Relaxed structures from a DFT study of interstitial F at the threading edge (a-type) dislocation in GaN (P63mc)

They can include metastable forms and reference structures, such as a clean host or a free molecule. Learned potentials proposed many of the starting structures, and made any amorphous part.

The defect in the dipole's cell (FGa340N340, charge -1), relaxed in r2SCAN:
681
Lattice="27.1054 0 -0.0001 1.511 27.6512 -0.0001 0 0 10.3674" pbc="T T T"
Ga 17.973 9.804 0.003
Ga 21.074 9.769 0.004
Ga 24.166 9.848 0.004
Ga 14.91 9.943 0.001
Ga 27.195 10.044 0.002
Ga 11.895 10.13 0
Ga 19.518 12.538 0.006
Ga 22.58 12.56 0.006
Ga 16.495 12.691 0.003
Ga 25.59 12.763 0.003
Ga 13.499 12.895 0.001
Ga 1.446 13.056 0.001
Ga 10.526 13.123 0.001
Ga 4.453 13.264 0
Ga 7.514 13.285 0
Ga 21.038 15.25 0.005
Ga 18.05 15.418 0.001
Ga 24.021 15.462 0.001
Ga 15.075 15.663 0.002
Ga 26.984 15.766 0.003
Ga 12.078 15.863 0.003
Ga 2.898 15.972 0.004
Ga 9.046 16.014 0.003
Ga 5.97 16.055 0.002
Ga 16.722 18.42 0.004
Ga 25.337 18.481 0.005
Ga 13.694 18.606 0.003
Ga 1.277 18.684 0.004
Ga 10.621 18.748 0.003
Ga 4.38 18.796 0.003
Ga 7.507 18.816 0.002
Ga 18.836 21.112 0.016
Ga 23.222 21.134 0.015
Ga 21.032 23.701 0.017
Ga 17.517 23.899 0.003
Ga 24.555 23.918 0.004
Ga 26.143 26.668 -0.001
F 21.026 20.757 1.846
N 17.977 9.817 1.948
N 21.077 9.78 1.948
N 24.17 9.86 1.947
N 14.907 9.958 1.948
N 11.878 10.148 1.945
N 27.209 10.057 1.944
N 3.034 10.379 1.925
N 8.943 10.42 1.925
N 5.988 10.652 1.901
N 19.526 12.558 1.942
N 22.573 12.579 1.941
N 16.505 12.706 1.944
N 25.58 12.777 1.942
N 13.509 12.916 1.946
N 1.435 13.068 1.939
N 10.533 13.136 1.939
N 4.437 13.294 1.931
N 7.526 13.314 1.931
N 21.037 15.284 1.928
N 18.051 15.426 1.935
N 24.017 15.469 1.934
N 15.084 15.682 1.947
N 26.972 15.78 1.944
N 12.087 15.878 1.945
N 2.886 15.988 1.942
N 9.057 16.03 1.942
N 5.97 16.067 1.941
N 19.596 18.096 1.917
N 22.462 18.117 1.919
N 16.692 18.434 1.946
N 25.364 18.492 1.946
N 13.681 18.619 1.946
N 1.288 18.693 1.946
N 4.385 18.799 1.946
N 7.51 18.819 1.946
N 10.62 18.756 1.946
N 15.443 21.312 1.942
N 12.297 21.45 1.95
N 26.628 21.354 1.941
N 2.696 21.486 1.95
N 19.521 1.533 1.962
N 16.19 1.591 1.962
N 22.86 1.578 1.962
N 12.816 1.75 1.961
N 26.252 1.73 1.96
N 2.561 1.914 1.962
N 9.421 1.929 1.963
N 5.995 2.092 1.969
N 17.881 4.282 1.958
N 21.164 4.268 1.958
N 24.473 4.339 1.958
N 14.586 4.376 1.958
N 0.729 4.5 1.96
N 11.244 4.54 1.961
N 4.166 4.712 1.968
N 7.82 4.731 1.969
N 19.524 7.012 1.954
N 22.733 7.034 1.954
N 16.323 7.078 1.954
N 25.955 7.149 1.954
N 13.121 7.217 1.954
N 2.092 7.366 1.951
N 9.893 7.418 1.952
N 5.211 7.8 1.951
N 6.78 7.81 1.951
N 18.517 21.142 1.952
N 23.537 21.165 1.952
N 9.109 21.538 1.951
N 5.903 21.551 1.951
N 21.032 23.647 1.991
N 17.5 23.884 1.968
N 24.571 23.899 1.968
N 14.124 24.068 1.959
N 27.968 24.087 1.958
N 4.204 24.226 1.957
N 10.802 24.213 1.957
N 7.507 24.271 1.957
N 19.347 26.463 1.969
N 22.719 26.463 1.97
N 15.935 26.639 1.963
N 26.146 26.638 1.963
N 2.447 26.818 1.96
N 12.55 26.819 1.96
N 5.832 26.971 1.962
N 9.178 26.971 1.962
Ga 17.849 0.675 2.589
Ga 21.194 0.674 2.589
Ga 14.469 0.83 2.589
Ga 24.588 0.827 2.589
Ga 0.891 1.005 2.59
Ga 11.082 1.008 2.589
Ga 4.309 1.176 2.587
Ga 7.679 1.177 2.587
Ga 16.216 3.438 2.589
Ga 19.52 3.379 2.59
Ga 22.831 3.423 2.589
Ga 12.88 3.59 2.589
Ga 26.186 3.566 2.589
Ga 2.483 3.753 2.593
Ga 9.499 3.771 2.592
Ga 5.995 3.969 2.593
Ga 17.908 6.12 2.592
Ga 21.135 6.105 2.592
Ga 14.685 6.216 2.59
Ga 24.374 6.175 2.591
Ga 0.529 6.332 2.59
Ga 11.449 6.377 2.589
Ga 3.818 6.53 2.591
Ga 8.176 6.552 2.591
Ga 19.519 8.845 2.596
Ga 16.4 8.914 2.596
Ga 22.65 8.865 2.596
Ga 25.758 8.979 2.597
Ga 13.323 9.056 2.595
Ga 1.7 9.185 2.597
Ga 10.291 9.245 2.596
Ga 4.611 9.552 2.59
Ga 7.378 9.569 2.589
Ga 17.977 11.643 2.598
Ga 21.057 11.601 2.598
Ga 24.133 11.685 2.598
Ga 14.943 11.796 2.596
Ga 27.153 11.894 2.594
Ga 11.945 11.995 2.593
Ga 3.009 12.196 2.593
Ga 8.972 12.239 2.592
Ga 5.988 12.405 2.593
Ga 19.509 14.364 2.599
Ga 22.577 14.385 2.599
Ga 16.494 14.533 2.595
Ga 25.586 14.602 2.594
Ga 13.52 14.762 2.593
Ga 1.441 14.895 2.594
Ga 10.527 14.967 2.593
Ga 4.448 15.096 2.596
Ga 7.507 15.118 2.595
Ga 21.036 17.054 2.603
Ga 18.04 17.227 2.588
Ga 24.03 17.269 2.588
Ga 15.118 17.526 2.594
Ga 26.948 17.614 2.596
Ga 12.109 17.716 2.593
Ga 2.867 17.811 2.595
Ga 5.954 17.889 2.594
Ga 9.05 17.855 2.593
Ga 16.891 20.275 2.591
Ga 25.173 20.327 2.592
Ga 1.149 20.521 2.59
Ga 13.825 20.456 2.588
Ga 4.318 20.63 2.59
Ga 10.68 20.589 2.589
Ga 7.504 20.651 2.59
Ga 19.145 22.928 2.594
Ga 22.92 22.947 2.594
Ga 15.745 23.134 2.585
Ga 26.334 23.172 2.585
Ga 2.572 23.318 2.586
Ga 12.423 23.285 2.586
Ga 5.867 23.389 2.587
Ga 9.141 23.376 2.587
Ga 21.032 25.551 2.59
Ga 17.595 25.725 2.589
Ga 24.476 25.738 2.589
Ga 14.199 25.904 2.588
Ga 27.892 25.92 2.588
Ga 4.171 26.068 2.587
Ga 7.506 26.117 2.586
Ga 10.833 26.058 2.587
Ga 19.617 19.814 2.651
Ga 22.442 19.834 2.653
N 12.889 3.606 4.55
N 26.177 3.588 4.55
N 17.912 6.13 4.545
N 21.128 6.116 4.545
N 14.71 6.22 4.543
N 24.349 6.185 4.543
N 0.447 6.328 4.539
N 11.534 6.368 4.539
N 3.561 6.495 4.52
N 8.438 6.515 4.52
N 19.516 8.845 4.54
N 16.403 8.908 4.539
N 22.643 8.865 4.539
N 13.341 9.044 4.537
N 25.741 8.972 4.537
N 1.661 9.17 4.532
N 10.333 9.226 4.532
N 4.539 9.541 4.502
N 7.453 9.558 4.502
N 17.968 11.633 4.536
N 21.056 11.596 4.537
N 24.14 11.675 4.535
N 14.938 11.784 4.537
N 27.157 11.883 4.535
N 11.942 11.978 4.537
N 3.004 12.193 4.525
N 8.979 12.235 4.525
N 5.989 12.371 4.513
N 19.5 14.349 4.529
N 22.588 14.371 4.529
N 16.493 14.527 4.533
N 25.59 14.597 4.533
N 13.516 14.744 4.538
N 1.445 14.887 4.533
N 10.522 14.956 4.534
N 4.454 15.08 4.53
N 7.5 15.101 4.53
N 21.038 17.012 4.513
N 18.084 17.245 4.517
N 23.99 17.289 4.517
N 15.145 17.513 4.539
N 26.924 17.606 4.538
N 12.117 17.704 4.54
N 2.859 17.802 4.537
N 9.048 17.844 4.538
N 5.95 17.881 4.537
N 20.244 19.854 4.495
N 21.818 19.865 4.497
N 17.122 20.241 4.546
N 24.946 20.295 4.545
N 13.896 20.445 4.548
N 28.187 20.515 4.547
N 4.298 20.629 4.545
N 10.698 20.585 4.545
N 7.502 20.651 4.544
N 2.561 23.327 4.55
N 5.864 23.398 4.548
N 9.142 23.384 4.548
N 17.845 0.699 4.557
N 21.197 0.7 4.556
N 14.47 0.853 4.553
N 24.587 0.855 4.553
N 0.888 1.033 4.553
N 11.084 1.031 4.553
N 4.313 1.208 4.557
N 7.676 1.207 4.557
N 19.519 3.399 4.551
N 22.829 3.445 4.55
N 16.217 3.457 4.55
N 2.468 3.77 4.557
N 9.514 3.784 4.557
N 5.996 4.032 4.569
N 19.199 22.935 4.565
N 22.869 22.955 4.565
N 15.773 23.125 4.555
N 26.308 23.167 4.554
N 12.433 23.29 4.55
N 21.032 25.578 4.568
N 17.599 25.741 4.557
N 24.473 25.758 4.557
N 14.203 25.92 4.553
N 27.887 25.941 4.553
N 4.172 26.091 4.552
N 7.505 26.134 4.551
N 10.831 26.077 4.553
Ga 4.885 7.714 5.086
Ga 7.11 7.729 5.086
Ga 16.188 1.613 5.18
Ga 19.521 1.553 5.18
Ga 22.861 1.603 5.18
Ga 12.818 1.771 5.18
Ga 26.249 1.756 5.18
Ga 2.557 1.937 5.179
Ga 9.426 1.948 5.179
Ga 5.995 2.124 5.176
Ga 17.881 4.291 5.18
Ga 21.162 4.278 5.18
Ga 14.592 4.385 5.178
Ga 24.466 4.353 5.178
Ga 0.71 4.508 5.175
Ga 11.263 4.545 5.174
Ga 4.122 4.733 5.181
Ga 7.867 4.751 5.181
Ga 19.522 7.011 5.182
Ga 22.72 7.033 5.182
Ga 16.333 7.073 5.181
Ga 25.911 7.144 5.179
Ga 13.166 7.209 5.178
Ga 1.946 7.351 5.179
Ga 10.043 7.401 5.178
Ga 17.973 9.804 5.187
Ga 21.074 9.769 5.188
Ga 24.166 9.848 5.188
Ga 14.91 9.943 5.185
Ga 27.195 10.044 5.186
Ga 11.895 10.13 5.184
Ga 3.013 10.374 5.18
Ga 8.969 10.415 5.179
Ga 5.99 10.574 5.168
Ga 19.518 12.538 5.192
Ga 22.581 12.56 5.192
Ga 16.494 12.691 5.188
Ga 25.59 12.763 5.188
Ga 13.499 12.895 5.186
Ga 1.446 13.055 5.185
Ga 10.526 13.123 5.185
Ga 4.453 13.264 5.184
Ga 7.514 13.285 5.184
Ga 21.038 15.245 5.199
Ga 18.049 15.416 5.191
Ga 24.022 15.461 5.192
Ga 15.074 15.662 5.188
Ga 26.985 15.765 5.188
Ga 12.078 15.862 5.187
Ga 2.898 15.972 5.188
Ga 9.046 16.014 5.187
Ga 5.97 16.055 5.186
Ga 19.641 18.074 5.208
Ga 22.422 18.092 5.21
Ga 16.722 18.413 5.195
Ga 25.338 18.475 5.196
Ga 13.695 18.605 5.189
Ga 1.277 18.683 5.19
Ga 10.621 18.747 5.187
Ga 4.38 18.796 5.187
Ga 7.507 18.816 5.186
Ga 18.809 21.144 5.203
Ga 23.252 21.168 5.204
Ga 15.556 21.295 5.19
Ga 26.52 21.342 5.19
Ga 2.664 21.492 5.184
Ga 9.115 21.544 5.183
Ga 12.33 21.451 5.184
Ga 5.895 21.56 5.183
Ga 21.032 23.706 5.195
Ga 17.514 23.906 5.189
Ga 24.558 23.926 5.19
Ga 14.134 24.082 5.182
Ga 27.958 24.107 5.183
Ga 4.201 24.247 5.181
Ga 10.804 24.231 5.18
Ga 7.506 24.289 5.18
Ga 19.344 26.495 5.183
Ga 22.72 26.497 5.183
Ga 15.936 26.666 5.183
Ga 26.144 26.67 5.183
Ga 2.446 26.846 5.181
Ga 12.55 26.842 5.181
Ga 5.836 26.998 5.179
Ga 9.175 26.996 5.179
N 19.521 1.533 7.145
N 16.191 1.59 7.146
N 22.859 1.577 7.146
N 12.817 1.749 7.144
N 26.252 1.73 7.144
N 2.56 1.914 7.146
N 9.422 1.928 7.146
N 17.882 4.282 7.141
N 21.164 4.268 7.141
N 24.472 4.339 7.142
N 14.587 4.375 7.142
N 0.729 4.5 7.144
N 11.244 4.54 7.144
N 19.524 7.013 7.137
N 22.733 7.034 7.137
N 16.323 7.078 7.138
N 25.954 7.149 7.138
N 13.121 7.217 7.138
N 2.091 7.366 7.135
N 9.893 7.418 7.135
N 5.211 7.8 7.135
N 6.78 7.81 7.135
N 17.977 9.818 7.132
N 21.077 9.782 7.132
N 24.169 9.861 7.131
N 14.907 9.958 7.132
N 11.878 10.148 7.129
N 27.21 10.058 7.128
N 3.035 10.379 7.109
N 8.943 10.421 7.108
N 5.988 10.652 7.085
N 19.526 12.562 7.126
N 22.573 12.583 7.125
N 16.504 12.707 7.128
N 25.58 12.778 7.126
N 13.509 12.917 7.13
N 1.435 13.068 7.123
N 10.533 13.136 7.123
N 4.437 13.294 7.115
N 7.526 13.315 7.115
N 21.037 15.293 7.116
N 18.048 15.431 7.123
N 24.021 15.475 7.123
N 15.083 15.683 7.131
N 26.974 15.781 7.128
N 12.087 15.879 7.128
N 2.886 15.989 7.126
N 9.057 16.031 7.126
N 5.97 16.068 7.125
N 19.574 18.111 7.106
N 22.485 18.128 7.106
N 16.692 18.435 7.13
N 25.365 18.492 7.129
N 13.683 18.618 7.13
N 1.287 18.692 7.129
N 4.384 18.799 7.13
N 7.51 18.819 7.13
N 10.621 18.755 7.13
N 18.584 21.146 7.12
N 23.469 21.167 7.12
N 15.486 21.297 7.137
N 26.585 21.339 7.136
N 12.31 21.446 7.135
N 2.683 21.482 7.135
N 9.112 21.537 7.136
N 5.9 21.55 7.136
N 14.13 24.062 7.142
N 27.962 24.081 7.142
N 4.202 24.224 7.141
N 10.805 24.211 7.141
N 7.507 24.269 7.141
N 15.937 26.638 7.147
N 26.145 26.637 7.146
N 2.446 26.816 7.144
N 12.551 26.816 7.144
N 5.832 26.97 7.146
N 9.179 26.97 7.146
N 5.995 2.091 7.153
N 4.166 4.712 7.152
N 7.82 4.731 7.153
N 21.032 23.633 7.171
N 17.506 23.882 7.154
N 24.564 23.897 7.154
N 19.348 26.46 7.153
N 22.717 26.461 7.153
Ga 19.913 19.942 7.69
Ga 22.142 19.959 7.687
Ga 17.849 0.674 7.773
Ga 21.194 0.673 7.773
Ga 14.47 0.829 7.773
Ga 24.587 0.826 7.773
Ga 0.89 1.004 7.773
Ga 11.083 1.007 7.773
Ga 4.309 1.175 7.77
Ga 7.68 1.176 7.77
Ga 16.216 3.438 7.773
Ga 19.52 3.379 7.774
Ga 22.831 3.422 7.773
Ga 12.881 3.589 7.772
Ga 26.186 3.566 7.773
Ga 2.483 3.752 7.776
Ga 9.499 3.771 7.776
Ga 5.995 3.969 7.777
Ga 17.908 6.121 7.775
Ga 21.135 6.105 7.775
Ga 14.685 6.216 7.774
Ga 24.374 6.175 7.775
Ga 0.529 6.332 7.773
Ga 11.449 6.377 7.772
Ga 3.818 6.53 7.774
Ga 8.176 6.552 7.775
Ga 19.519 8.845 7.78
Ga 16.4 8.914 7.78
Ga 22.65 8.866 7.78
Ga 25.758 8.979 7.78
Ga 13.323 9.056 7.779
Ga 1.7 9.185 7.78
Ga 10.291 9.245 7.779
Ga 4.611 9.552 7.773
Ga 7.378 9.569 7.773
Ga 17.977 11.645 7.781
Ga 21.057 11.604 7.782
Ga 24.133 11.687 7.781
Ga 14.943 11.797 7.779
Ga 27.153 11.895 7.778
Ga 11.945 11.996 7.777
Ga 3.009 12.196 7.777
Ga 8.972 12.239 7.776
Ga 5.988 12.405 7.777
Ga 19.509 14.372 7.782
Ga 22.577 14.393 7.782
Ga 16.495 14.536 7.779
Ga 25.586 14.605 7.778
Ga 13.521 14.763 7.777
Ga 1.441 14.896 7.778
Ga 10.527 14.967 7.777
Ga 4.448 15.097 7.779
Ga 7.507 15.118 7.779
Ga 21.036 17.086 7.772
Ga 18.05 17.247 7.779
Ga 24.02 17.289 7.78
Ga 15.123 17.529 7.778
Ga 26.944 17.617 7.78
Ga 12.11 17.717 7.777
Ga 2.865 17.812 7.779
Ga 5.954 17.89 7.777
Ga 9.051 17.855 7.777
Ga 16.972 20.263 7.778
Ga 25.092 20.313 7.778
Ga 1.127 20.519 7.772
Ga 13.848 20.454 7.771
Ga 4.312 20.63 7.773
Ga 10.687 20.589 7.772
Ga 7.504 20.651 7.773
Ga 19.156 22.925 7.786
Ga 22.909 22.943 7.786
Ga 15.754 23.127 7.769
Ga 26.325 23.164 7.77
Ga 2.568 23.316 7.77
Ga 12.427 23.283 7.77
Ga 5.866 23.388 7.771
Ga 9.142 23.375 7.771
Ga 21.031 25.548 7.774
Ga 17.596 25.723 7.774
Ga 24.475 25.735 7.774
Ga 14.202 25.901 7.772
Ga 27.889 25.917 7.772
Ga 4.17 26.067 7.771
Ga 7.506 26.116 7.77
Ga 10.834 26.056 7.771
N 17.845 0.698 9.74
N 21.197 0.699 9.74
N 14.47 0.853 9.737
N 24.587 0.854 9.736
N 0.888 1.033 9.737
N 11.084 1.031 9.737
N 4.313 1.208 9.741
N 7.676 1.207 9.741
N 19.519 3.398 9.734
N 22.829 3.445 9.734
N 16.217 3.457 9.734
N 12.889 3.606 9.733
N 26.177 3.588 9.733
N 2.468 3.77 9.74
N 9.514 3.784 9.74
N 17.912 6.129 9.728
N 21.128 6.116 9.729
N 14.71 6.22 9.727
N 24.349 6.185 9.727
N 0.447 6.327 9.723
N 11.534 6.368 9.723
N 3.561 6.495 9.704
N 8.438 6.515 9.704
N 19.516 8.845 9.724
N 16.403 8.908 9.723
N 22.643 8.865 9.723
N 13.341 9.044 9.721
N 25.741 8.972 9.72
N 1.661 9.17 9.715
N 10.333 9.226 9.716
N 4.539 9.541 9.685
N 7.453 9.558 9.685
N 17.968 11.632 9.72
N 21.056 11.595 9.72
N 24.14 11.675 9.719
N 14.938 11.784 9.721
N 27.157 11.883 9.719
N 11.942 11.978 9.72
N 3.004 12.193 9.708
N 8.979 12.235 9.708
N 5.989 12.371 9.697
N 19.5 14.348 9.713
N 22.588 14.369 9.713
N 16.493 14.526 9.718
N 25.59 14.597 9.717
N 13.516 14.745 9.722
N 1.445 14.887 9.717
N 10.522 14.956 9.718
N 4.454 15.08 9.713
N 7.5 15.101 9.713
N 21.038 17.012 9.691
N 18.084 17.246 9.712
N 23.989 17.29 9.712
N 15.144 17.513 9.724
N 26.924 17.607 9.723
N 12.117 17.704 9.724
N 2.859 17.802 9.722
N 9.048 17.844 9.722
N 5.95 17.881 9.721
N 20.24 19.855 9.723
N 21.819 19.866 9.722
N 17.122 20.245 9.734
N 24.946 20.3 9.734
N 13.894 20.445 9.729
N 28.188 20.515 9.728
N 4.298 20.629 9.728
N 10.698 20.585 9.728
N 7.502 20.651 9.727
N 15.772 23.128 9.738
N 26.308 23.169 9.738
N 2.561 23.328 9.734
N 12.433 23.291 9.734
N 5.864 23.398 9.732
N 9.142 23.384 9.732
N 17.6 25.739 9.742
N 24.472 25.755 9.741
N 14.203 25.92 9.736
N 27.887 25.941 9.736
N 4.172 26.091 9.736
N 7.505 26.134 9.735
N 10.831 26.078 9.736
N 5.996 4.032 9.753
N 19.198 22.926 9.761
N 22.87 22.946 9.761
N 21.032 25.575 9.75
Ga 4.885 7.714 10.269
Ga 7.11 7.729 10.27
Ga 16.188 1.612 10.364
Ga 19.521 1.552 10.364
Ga 22.861 1.603 10.364
Ga 12.818 1.77 10.363
Ga 26.249 1.755 10.364
Ga 2.556 1.937 10.363
Ga 9.426 1.948 10.363
Ga 5.995 2.124 10.36
Ga 17.882 4.29 10.363
Ga 21.162 4.278 10.364
Ga 14.592 4.384 10.361
Ga 24.465 4.352 10.362
Ga 0.711 4.508 10.359
Ga 11.263 4.545 10.358
Ga 4.122 4.733 10.364
Ga 7.867 4.751 10.364
Ga 19.522 7.011 10.366
Ga 22.72 7.033 10.365
Ga 16.333 7.073 10.365
Ga 25.911 7.144 10.363
Ga 13.166 7.209 10.362
Ga 1.946 7.351 10.363
Ga 10.043 7.401 10.362
Ga 3.013 10.374 10.364
Ga 8.969 10.415 10.363
Ga 5.99 10.574 10.352
Ga 19.646 18.103 10.351
Ga 22.416 18.122 10.353
Ga 15.557 21.294 10.358
Ga 26.518 21.341 10.359
Ga 2.664 21.492 10.365
Ga 9.115 21.544 10.366
Ga 12.33 21.451 10.365
Ga 5.895 21.56 10.366
Ga 14.135 24.083 10.365
Ga 27.957 24.107 10.365
Ga 4.201 24.248 10.364
Ga 10.804 24.231 10.364
Ga 7.506 24.289 10.364
Ga 19.345 26.493 10.366
Ga 22.72 26.495 10.366
Ga 15.937 26.664 10.366
Ga 2.446 26.847 10.364
Ga 12.55 26.842 10.364
Ga 5.836 26.998 10.362
Ga 9.175 26.996 10.362
